Relaxed point defects in Ta49Si23 (P422)

Each is one defect in a periodic cell, named by the atoms that it adds and removes. Nearby atoms may have rearranged, and its site needn't be the most stable one. Unless it was free, the lattice is the bulk crystal's, which may come from another functional.

One Ta vacancy (Si23Ta48), relaxed in r2SCAN:
71
Lattice="8.7445 0 0 0 8.7445 0 0 0 15.208" pbc="T T T"
Si 4.372 0 0
Si 0 4.372 0
Si 4.372 4.372 0
Ta 2.139 0.745 1.228
Ta 8 2.139 1.228
Ta 0.745 6.606 1.228
Ta 6.606 8 1.228
Ta 5.147 2.194 1.263
Ta 2.194 3.598 1.263
Ta 6.55 5.147 1.263
Ta 3.598 6.55 1.263
Si 0 0 2.489
Si 4.372 0 2.505
Si 0 4.372 2.505
Si 4.372 4.372 2.53
Ta 6.555 0.757 3.795
Ta 0.757 2.189 3.795
Ta 3.609 2.185 3.791
Ta 6.56 3.609 3.791
Ta 2.185 5.135 3.791
Ta 5.135 6.56 3.791
Ta 7.988 6.555 3.795
Ta 2.189 7.988 3.795
Si 0 0 5.052
Si 4.372 0 5.06
Si 0 4.372 5.06
Si 4.372 4.372 5.055
Ta 2.182 0.756 6.333
Ta 5.126 2.188 6.331
Ta 7.989 2.182 6.333
Ta 2.188 3.619 6.331
Ta 6.556 5.126 6.331
Ta 0.756 6.562 6.333
Ta 3.619 6.556 6.331
Ta 6.562 7.989 6.333
Si 0 0 7.604
Si 4.372 0 7.604
Si 0 4.372 7.604
Si 4.372 4.372 7.604
Ta 6.562 0.756 8.875
Ta 0.756 2.182 8.875
Ta 3.619 2.188 8.877
Ta 6.556 3.619 8.877
Ta 2.188 5.126 8.877
Ta 5.126 6.556 8.877
Ta 7.989 6.562 8.875
Ta 2.182 7.989 8.875
Si 4.372 0 10.148
Si 0 4.372 10.148
Si 0 0 10.156
Si 4.372 4.372 10.153
Ta 2.189 0.757 11.413
Ta 5.135 2.185 11.417
Ta 7.988 2.189 11.413
Ta 2.185 3.609 11.417
Ta 6.56 5.135 11.417
Ta 0.757 6.555 11.413
Ta 3.609 6.56 11.417
Ta 6.555 7.988 11.413
Si 0 0 12.719
Si 4.372 0 12.703
Si 0 4.372 12.703
Si 4.372 4.372 12.678
Ta 3.598 2.194 13.945
Ta 6.55 3.598 13.945
Ta 2.194 5.147 13.945
Ta 5.147 6.55 13.945
Ta 6.606 0.745 13.98
Ta 0.745 2.139 13.98
Ta 8 6.606 13.98
Ta 2.139 8 13.98
